Relaxed crystal structures

KCdAu3(CN)6 (P312), relaxed in r2SCANh:
{"group": "P312", "cell": {"a": 6.887, "c": 8.22}, "sites": [["K", "1a", 0, 0, 0], ["Cd", "1c", "1/3", "2/3", 0], ["Au", "3k", 0.8297, 0.1703, 0.5], ["C", "6l", 0.336, 0.0242, 0.2919], ["N", "6l", 0.0655, 0.3931, 0.171]]}

Au3In(CN)6 (P-31m), relaxed in r2SCANh:
{"group": "P-31m", "cell": {"a": 6.824, "c": 7.951}, "sites": [["In", "1a", 0, 0, 0], ["Au", "3g", 0.5, 0, 0.5], ["C", "6k", 0.3521, 0, 0.2866], ["N", "6k", 0.2569, 0, 0.1668]]}

NaAu(CN)2 (R-3m), relaxed in r2SCANh:
{"group": "R-3m", "cell": {"a": 3.612, "c": 26.931}, "sites": [["Na", "3a", 0, 0, 0], ["Au", "3b", 0, 0, 0.5], ["C", "6c", 0, 0, 0.4267], ["N", "6c", 0, 0, 0.3837]]}

AuCN (P6mm), relaxed in r2SCANh:
{"group": "P6mm", "cell": {"a": 3.474, "c": 5.069}, "sites": [["Au", "1a", 0, 0, 0], ["C", "1a", 0, 0, 0.3806], ["N", "1a", 0, 0, 0.6078]]}

Cs2PtAu2(CN)4 (C2/m), relaxed in r2SCANh:
{"group": "C2/m", "cell": {"a": 10.257, "b": 12.869, "c": 5.168, "beta": 91.51}, "sites": [["Pt", "2a", 0, 0, 0], ["Cs", "4f", 0.25, 0.25, 0.5], ["Au", "4g", 0, 0.4038, 0], ["C", "4g", 0, 0.1519, 0], ["N", "4g", 0, 0.2421, 0], ["C", "4i", 0.127, 0, 0.7175], ["N", "4i", 0.1988, 0, 0.548]]}

Cs2PtAu2(CN)4 (C2/m), relaxed in r2SCANh:
{"group": "C2/m", "cell": {"a": 12.97, "b": 13.965, "c": 4.881, "beta": 135.18}, "sites": [["Pt", "2a", 0, 0, 0], ["Cs", "4e", 0.25, 0.25, 0], ["Au", "4i", 0.4033, 0, -0.0017], ["C", "4i", 0.1497, 0, -0.0098], ["N", "4i", 0.2363, 0, -0.0197], ["C", "4g", 0, 0.1409, 0], ["N", "4g", 0, 0.224, 0]]}

Cs2PtAu2(CN)6 (C2/m), relaxed in r2SCAN:
{"group": "C2/m", "cell": {"a": 8.063, "b": 11.928, "c": 8.554, "beta": 102.91}, "sites": [["Cs", "4g", 0, 0.2067, 0], ["Pt", "2c", 0, 0, 0.5], ["Au", "4i", 0.4049, 0, 0.0967], ["C", "4i", 0.1593, 0, 0.3503], ["C", "8j", 0.1375, 0.1197, 0.6375], ["N", "4i", 0.244, 0, 0.2577], ["N", "8j", 0.211, 0.1875, 0.7218]]}

Cs2PtAu2(CN)4 (P-1), relaxed in r2SCANh:
{"group": "P-1", "cell": {"a": 9.435, "b": 9.6, "c": 4.74, "alpha": 46.76, "beta": 99, "gamma": 85.05}, "sites": [["Pt", "1a", 0, 0, 0], ["Cs", "1d", 0.5, 0, 0], ["Cs", "1c", 0, 0.5, 0], ["Au", "2i", 0.4079, 0.5723, 0.0596], ["C", "2i", 0.1555, 0.8179, 0.0727], ["N", "2i", 0.243, 0.7124, 0.1046], ["C", "2i", 0.1498, 0.1065, 0.0942], ["N", "2i", 0.2338, 0.1733, 0.1462]]}

Cs2PdAu2(CN)4 (P-1), relaxed in r2SCANh:
{"group": "P-1", "cell": {"a": 9.44, "b": 9.616, "c": 4.71, "alpha": 47.02, "beta": 99.41, "gamma": 85.13}, "sites": [["Pd", "1a", 0, 0, 0], ["Cs", "1d", 0.5, 0, 0], ["Cs", "1c", 0, 0.5, 0], ["Au", "2i", 0.4076, 0.5738, 0.0558], ["C", "2i", 0.1553, 0.8191, 0.0691], ["N", "2i", 0.2422, 0.7158, 0.0951], ["C", "2i", 0.1495, 0.1114, 0.082], ["N", "2i", 0.2329, 0.18, 0.1305]]}

Rb2PdAu2(CN)4 (P-1), relaxed in r2SCANh:
{"group": "P-1", "cell": {"a": 9.444, "b": 9.308, "c": 4.658, "alpha": 46.73, "beta": 103.15, "gamma": 86.57}, "sites": [["Pd", "1a", 0, 0, 0], ["Rb", "1d", 0.5, 0, 0], ["Rb", "1c", 0, 0.5, 0], ["Au", "2i", 0.4034, 0.5734, 0.0449], ["C", "2i", 0.1497, 0.8184, 0.053], ["N", "2i", 0.2329, 0.7144, 0.0699], ["C", "2i", 0.1546, 0.1215, 0.06], ["N", "2i", 0.2413, 0.1933, 0.1057]]}

Rb2PdAu2(CN)4 (P-1), relaxed in HSE06:
{"group": "P-1", "cell": {"a": 9.286, "b": 10.23, "c": 5.333, "alpha": 42.33, "beta": 90.33, "gamma": 81.73}, "sites": [["Pd", "1a", 0, 0, 0], ["Rb", "1d", 0.5, 0, 0], ["Rb", "1c", 0, 0.5, 0], ["Au", "2i", 0.4176, 0.615, -0.0167], ["C", "2i", 0.1722, 0.8777, -0.032], ["N", "2i", 0.2716, 0.8019, -0.045], ["C", "2i", 0.1134, 0.1762, -0.0824], ["N", "2i", 0.176, 0.2833, -0.1363]]}

Rb2PdAu2(CN)4 (P-1), relaxed in r2SCANh:
{"group": "P-1", "cell": {"a": 7.866, "b": 8.517, "c": 8.818, "alpha": 84.92, "beta": 68.71, "gamma": 75.94}, "sites": [["Rb", "2i", 0.1329, 0.4337, 0.2497], ["Rb", "2i", 0.1606, 0.9579, 0.7194], ["Pd", "2i", 0.4314, 0.8378, 0.1958], ["Au", "2i", 0.3619, 0.5203, 0.7492], ["Au", "2i", 0.3776, 0.3277, 0.5434], ["C", "2i", 0.1957, 0.7964, 0.3588], ["C", "2i", 0.3162, 0.1425, 0.9555], ["C", "2i", 0.3989, 0.7139, 0.0321], ["C", "2i", 0.4153, 0.0227, 0.3259], ["N", "2i", 0.0666, 0.7613, 0.4585], ["N", "2i", 0.1626, 0.1415, 0.0359], ["N", "2i", 0.3665, 0.659, 0.9327], ["N", "2i", 0.397, 0.1407, 0.3921]]}

Rb2PdAu2(CN)4 (C2/c), relaxed in r2SCANh:
{"group": "C2/c", "cell": {"a": 12.909, "b": 13.812, "c": 9.198, "beta": 136.6}, "sites": [["Rb", "8f", 0.225, 0.0554, 0.1759], ["Pd", "4e", 0, 0.2908, 0.25], ["Au", "8f", 0.101, 0.1979, 0.7587], ["C", "4e", 0, 0.1467, 0.25], ["C", "4e", 0, 0.4336, 0.25], ["C", "8f", 0.1487, 0.294, 0.2418], ["N", "4e", 0, 0.0627, 0.25], ["N", "4e", 0, 0.5176, 0.25], ["N", "8f", 0.2375, 0.2999, 0.241]]}
